Relaxed structures from a DFT study of Al(CH3CH(CH2)CH3)2 adsorbed on Al/Sc-terminated Al3Sc(111)

They can include metastable forms and reference structures, such as a clean host or a free molecule. Learned potentials proposed many of the starting structures, and made any amorphous part.

A slab (Al49C8H18Sc16), relaxed in rev-vdW-DF2 with the first 32 atoms held:
91
Lattice="11.5808 0 0 -5.7904 10.0292 0 0 0 25" pbc="T T F"
Sc 0 0 6
Al 2.895 0 6
Sc 5.79 0 6
Al 8.686 0 6
Al -1.448 2.507 6
Al 1.448 2.507 6
Al 4.343 2.507 6
Al 7.238 2.507 6
Sc -2.895 5.015 6
Al 0 5.015 6
Sc 2.895 5.015 6
Al 5.79 5.015 6
Al -4.343 7.522 6
Al -1.448 7.522 6
Al 1.448 7.522 6
Al 4.343 7.522 6
Al 1.448 0.836 8.364
Al 4.343 0.836 8.364
Al 7.238 0.836 8.364
Al 10.133 0.836 8.364
Sc 0 3.343 8.364
Al 2.895 3.343 8.364
Sc 5.79 3.343 8.364
Al 8.686 3.343 8.364
Al -1.448 5.85 8.364
Al 1.448 5.85 8.364
Al 4.343 5.85 8.364
Al 7.238 5.85 8.364
Sc -2.895 8.358 8.364
Al 0 8.358 8.364
Sc 2.895 8.358 8.364
Al 5.79 8.358 8.364
Sc 2.884 1.671 10.707
Sc 8.691 1.671 10.7
Sc -0.002 6.69 10.707
Sc 5.784 6.687 10.72
Al -0.002 1.711 10.77
Al 5.778 1.689 10.755
Al -1.443 4.18 10.784
Al 1.406 4.163 10.773
Al 4.357 4.162 10.764
Al 7.206 4.165 10.804
Al -2.896 6.697 10.789
Al 2.892 6.723 10.769
Al -4.323 9.179 10.763
Al -1.483 9.175 10.781
Al 1.463 9.185 10.766
Al 4.312 9.176 10.769
Sc 0.002 0.006 13.058
Sc 5.791 0.015 13.105
Al 7.284 2.45 13.137
Sc 2.887 5.022 13.063
Al -1.4 2.508 13.206
Al 4.361 2.544 13.174
Al 0.017 4.988 13.197
Sc 8.666 5.005 13.218
Al 5.739 5.079 13.234
Al -4.322 7.575 13.182
Al -1.451 7.561 13.209
Al -2.904 10.017 13.237
Al 2.902 9.996 13.196
Al 1.44 2.515 13.264
Al 1.455 7.543 13.254
Al 4.315 7.542 13.252
Al 7.065 3.959 15.33
H -1.979 5.118 15.278
H 6.484 0.593 15.392
H -3.368 7.114 15.78
C -2.883 5.025 15.934
H 4.833 0.604 16.131
C 5.911 0.536 16.346
H 4.922 3.066 16.442
H -0.992 6.95 16.515
H 8.45 1.654 16.569
C -3.106 6.404 16.589
H 9.076 4.313 16.698
C 5.98 3.073 16.762
H 0.329 9.578 16.786
H 6.357 6.155 17.088
C -1.818 6.912 17.245
C 6.382 1.668 17.265
C 7.888 1.556 17.517
H 6.032 3.775 17.614
C 7.311 6.407 17.581
H -1.952 7.925 17.658
H 8.153 0.581 17.954
H 7.192 7.399 18.04
H -1.511 6.245 18.067
H 5.87 1.508 18.235
H 8.241 2.343 18.202
H 7.478 5.677 18.391

A slab (Al49C8H18Sc16), relaxed in rev-vdW-DF2 with the first 32 atoms held:
91
Lattice="11.5808 0 0 -5.7904 10.0292 0 0 0 25" pbc="T T F"
Sc 0 0 6
Al 2.895 0 6
Sc 5.79 0 6
Al 8.686 0 6
Al -1.448 2.507 6
Al 1.448 2.507 6
Al 4.343 2.507 6
Al 7.238 2.507 6
Sc -2.895 5.015 6
Al 0 5.015 6
Sc 2.895 5.015 6
Al 5.79 5.015 6
Al -4.343 7.522 6
Al -1.448 7.522 6
Al 1.448 7.522 6
Al 4.343 7.522 6
Al 1.448 0.836 8.364
Al 4.343 0.836 8.364
Al 7.238 0.836 8.364
Al 10.133 0.836 8.364
Sc 0 3.343 8.364
Al 2.895 3.343 8.364
Sc 5.79 3.343 8.364
Al 8.686 3.343 8.364
Al -1.448 5.85 8.364
Al 1.448 5.85 8.364
Al 4.343 5.85 8.364
Al 7.238 5.85 8.364
Sc -2.895 8.358 8.364
Al 0 8.358 8.364
Sc 2.895 8.358 8.364
Al 5.79 8.358 8.364
Sc 2.892 1.681 10.701
Sc 8.679 1.675 10.711
Sc 0.003 6.684 10.708
Sc 5.786 6.687 10.719
Al -0.005 1.687 10.793
Al 5.787 1.703 10.764
Al -1.422 4.16 10.767
Al 1.411 4.161 10.773
Al 4.366 4.168 10.766
Al 7.206 4.164 10.767
Al -2.89 6.717 10.767
Al 2.893 6.721 10.77
Al -4.323 9.18 10.8
Al -1.462 9.176 10.75
Al 1.477 9.178 10.772
Al 4.332 9.193 10.79
Al 2.918 0.063 13.122
Sc 2.886 5.016 13.057
Sc 8.683 5.006 13.06
Sc -0.01 10.028 13.07
Al -1.439 2.545 13.206
Al 1.431 2.547 13.227
Al 4.361 2.534 13.217
Al -0.011 4.995 13.246
Al 5.78 4.979 13.244
Al -1.468 7.525 13.199
Al 4.287 7.512 13.197
Al 7.201 7.451 13.224
Sc -5.775 10.016 13.217
Al 2.857 10 13.211
Al 7.224 2.505 13.271
Al 1.45 7.536 13.257
H 10.96 0.638 15.306
Al -4.061 9.154 15.313
H -1.021 9.783 15.629
H 4.311 8.404 15.836
C 5.773 9.975 15.948
H 3.148 1.522 16.287
H -2.263 7.747 16.474
C 4.786 9.009 16.635
H 8.928 0.411 16.653
H 0.391 0.655 16.7
C -2.631 8.774 16.651
C -1.445 9.755 16.662
C 3.895 1.146 17.008
H 4.741 1.851 17.002
H 6.217 7.4 17.051
H 0.042 8.292 17.301
C 3.673 9.777 17.352
C 5.486 8.035 17.583
C -0.327 9.287 17.595
H 0.525 9.986 17.58
H -3.093 8.767 17.657
H 2.937 9.09 17.798
H 3.437 1.17 18.011
H 4.758 7.362 18.062
H 9.88 0.373 18.159
H 6.025 8.573 18.38
H -0.693 9.219 18.633

A slab (Al49C8H18Sc16), relaxed in rev-vdW-DF2 with the first 32 atoms held:
91
Lattice="11.5808 0 0 -5.7904 10.0292 0 0 0 25" pbc="T T F"
Sc 0 0 6
Al 2.895 0 6
Sc 5.79 0 6
Al 8.686 0 6
Al -1.448 2.507 6
Al 1.448 2.507 6
Al 4.343 2.507 6
Al 7.238 2.507 6
Sc -2.895 5.015 6
Al 0 5.015 6
Sc 2.895 5.015 6
Al 5.79 5.015 6
Al -4.343 7.522 6
Al -1.448 7.522 6
Al 1.448 7.522 6
Al 4.343 7.522 6
Al 1.448 0.836 8.364
Al 4.343 0.836 8.364
Al 7.238 0.836 8.364
Al 10.133 0.836 8.364
Sc 0 3.343 8.364
Al 2.895 3.343 8.364
Sc 5.79 3.343 8.364
Al 8.686 3.343 8.364
Al -1.448 5.85 8.364
Al 1.448 5.85 8.364
Al 4.343 5.85 8.364
Al 7.238 5.85 8.364
Sc -2.895 8.358 8.364
Al 0 8.358 8.364
Sc 2.895 8.358 8.364
Al 5.79 8.358 8.364
Sc 2.884 1.671 10.706
Sc 8.691 1.671 10.701
Sc -0.002 6.689 10.707
Sc 5.783 6.687 10.719
Al -0.003 1.711 10.771
Al 5.779 1.685 10.753
Al -1.444 4.18 10.785
Al 1.404 4.162 10.772
Al 4.355 4.165 10.758
Al 7.205 4.165 10.806
Al -2.897 6.697 10.791
Al 2.891 6.724 10.768
Al -4.322 9.178 10.764
Al -1.482 9.175 10.781
Al 1.462 9.185 10.77
Al 4.312 9.176 10.769
Sc 0 0.006 13.059
Sc 5.79 0.011 13.115
Al 4.362 2.549 13.146
Al 7.284 2.452 13.135
Sc 2.885 5.022 13.059
Al -1.402 2.509 13.209
Al 0.015 4.987 13.199
Sc 8.665 5.006 13.222
Al 5.735 5.08 13.232
Al -4.325 7.576 13.182
Al -1.454 7.557 13.205
Al -2.908 10.014 13.232
Al 2.901 9.996 13.2
Al 1.439 2.515 13.266
Al 1.454 7.542 13.258
Al 4.313 7.542 13.251
Al 7.049 3.961 15.329
H -1.994 5.13 15.289
H 6.486 0.781 15.394
H 4.417 2.226 15.72
H -3.377 7.127 15.776
C -2.905 5.036 15.935
H -0.767 9.879 15.936
C 5.754 0.629 16.218
C 5.06 1.943 16.581
C -3.139 6.413 16.59
H -1.021 6.954 16.573
H 9.046 4.324 16.704
C 6.059 3.083 16.831
H 6.309 6.188 17.024
H 6.344 0.236 17.063
H 5.535 3.912 17.342
C -1.867 6.916 17.28
H 6.834 2.745 17.549
H 3.394 0.926 17.568
C 7.252 6.414 17.55
H -2.008 7.927 17.695
C 4.123 1.726 17.774
H 3.564 2.644 18.008
H 7.133 7.4 18.026
H -1.582 6.246 18.109
H 7.384 5.667 18.35
H 4.696 1.441 18.672

A slab (Al49C8H18Sc16), relaxed in rev-vdW-DF2 with the first 32 atoms held:
91
Lattice="11.5808 0 0 -5.7904 10.0292 0 0 0 25" pbc="T T F"
Sc 0 0 6
Al 2.895 0 6
Sc 5.79 0 6
Al 8.686 0 6
Al -1.448 2.507 6
Al 1.448 2.507 6
Al 4.343 2.507 6
Al 7.238 2.507 6
Sc -2.895 5.015 6
Al 0 5.015 6
Sc 2.895 5.015 6
Al 5.79 5.015 6
Al -4.343 7.522 6
Al -1.448 7.522 6
Al 1.448 7.522 6
Al 4.343 7.522 6
Al 1.448 0.836 8.364
Al 4.343 0.836 8.364
Al 7.238 0.836 8.364
Al 10.133 0.836 8.364
Sc 0 3.343 8.364
Al 2.895 3.343 8.364
Sc 5.79 3.343 8.364
Al 8.686 3.343 8.364
Al -1.448 5.85 8.364
Al 1.448 5.85 8.364
Al 4.343 5.85 8.364
Al 7.238 5.85 8.364
Sc -2.895 8.358 8.364
Al 0 8.358 8.364
Sc 2.895 8.358 8.364
Al 5.79 8.358 8.364
Sc 2.897 1.674 10.711
Sc 8.681 1.677 10.71
Sc -0.008 6.688 10.711
Sc 5.79 6.684 10.71
Al 1.45 9.177 10.741
Al -0.003 1.701 10.807
Al 5.787 1.703 10.765
Al -1.425 4.178 10.757
Al 1.42 4.166 10.764
Al 4.371 4.164 10.763
Al 7.211 4.167 10.765
Al -2.902 6.728 10.775
Al 2.893 6.723 10.768
Al -4.344 9.195 10.791
Al -1.486 9.178 10.781
Al 4.325 9.181 10.796
Sc 5.804 0.001 13.072
Sc -2.892 5.018 13.06
Sc 2.903 5.012 13.052
Al 2.876 9.948 13.11
Sc 11.567 0.005 13.212
Al 1.467 2.546 13.212
Al 7.232 2.522 13.192
Al -1.413 2.569 13.207
Al 0.006 5.002 13.236
Al -4.303 7.519 13.209
Al 1.464 7.519 13.22
Al 4.33 7.486 13.249
Al -2.866 9.999 13.214
Al 4.371 2.522 13.263
Al 5.791 4.986 13.252
Al -1.451 7.531 13.275
Al 9.878 0.856 15.324
H -5.148 9.382 15.322
H 6.835 0.228 15.605
H 1.525 1.588 15.836
C 0.04 0.041 15.966
H 2.656 8.496 16.306
H 8.064 2.274 16.449
C 7.244 0.267 16.645
C 1.025 1.016 16.645
C 8.43 1.248 16.641
H 5.431 9.362 16.724
H -3.139 9.593 16.745
H -0.392 2.657 16.975
H 1.053 8.176 17.004
C 1.899 8.881 17.013
H 5.746 1.736 17.243
C 2.112 0.258 17.41
H 5.262 0.045 17.536
C 0.32 2.032 17.544
C 6.112 0.746 17.556
H 8.881 1.266 17.652
H 2.849 0.949 17.849
H 1.045 2.714 18.013
H 2.344 8.869 18.022
H -4.121 9.696 18.229
H -0.241 1.528 18.348
H 6.462 0.826 18.598

A slab (Al49C8H18Sc16), relaxed in rev-vdW-DF2 with the first 32 atoms held:
91
Lattice="11.5808 0 0 -5.7904 10.0292 0 0 0 25" pbc="T T F"
Sc 0 0 6
Al 2.895 0 6
Sc 5.79 0 6
Al 8.686 0 6
Al -1.448 2.507 6
Al 1.448 2.507 6
Al 4.343 2.507 6
Al 7.238 2.507 6
Sc -2.895 5.015 6
Al 0 5.015 6
Sc 2.895 5.015 6
Al 5.79 5.015 6
Al -4.343 7.522 6
Al -1.448 7.522 6
Al 1.448 7.522 6
Al 4.343 7.522 6
Al 1.448 0.836 8.364
Al 4.343 0.836 8.364
Al 7.238 0.836 8.364
Al 10.133 0.836 8.364
Sc 0 3.343 8.364
Al 2.895 3.343 8.364
Sc 5.79 3.343 8.364
Al 8.686 3.343 8.364
Al -1.448 5.85 8.364
Al 1.448 5.85 8.364
Al 4.343 5.85 8.364
Al 7.238 5.85 8.364
Sc -2.895 8.358 8.364
Al 0 8.358 8.364
Sc 2.895 8.358 8.364
Al 5.79 8.358 8.364
Sc 2.896 1.673 10.706
Sc 8.683 1.676 10.711
Sc -0.007 6.688 10.708
Sc 5.79 6.684 10.709
Al 1.447 9.18 10.748
Al -0.004 1.7 10.805
Al 5.788 1.698 10.77
Al -1.425 4.177 10.756
Al 1.42 4.166 10.761
Al 4.373 4.162 10.763
Al 7.211 4.167 10.764
Al -2.901 6.729 10.775
Al 2.894 6.723 10.768
Al -4.344 9.194 10.79
Al -1.481 9.181 10.786
Al 4.324 9.181 10.799
Sc 2.903 5.011 13.049
Sc 5.81 0.002 13.111
Sc -2.891 5.019 13.059
Al 2.885 9.949 13.117
Sc 11.567 0.005 13.216
Al 1.466 2.548 13.198
Al 4.367 2.526 13.243
Al 7.234 2.531 13.179
Al -1.411 2.572 13.212
Al 0.005 5.003 13.235
Al -4.302 7.518 13.205
Al 1.468 7.511 13.203
Al 4.331 7.484 13.247
Al -2.864 9.997 13.202
Al 5.792 4.987 13.255
Al -1.451 7.528 13.266
Al 9.879 0.863 15.331
H -5.192 9.327 15.302
H 0.906 9.67 15.378
H 1.602 1.508 15.74
C 0.054 0.032 15.95
H 5.848 1.068 16.101
C 6.345 0.111 16.326
H 8.002 2.262 16.412
C 1.118 0.959 16.574
H 2.815 8.54 16.583
H -3.119 9.453 16.584
C 8.55 1.362 16.745
H 5.444 9.383 16.733
H -0.187 9.455 16.765
H -0.183 2.675 16.977
C 2.21 0.147 17.276
C 7.55 0.3 17.253
C 0.518 2.008 17.509
C 2.437 8.983 17.524
H 9.175 1.69 17.596
H 3.008 0.799 17.666
H 1.306 2.643 17.943
H 1.735 8.259 17.966
H -4.002 9.609 18.123
H 7.142 0.666 18.216
H 3.29 9.092 18.212
H -0.03 1.534 18.34
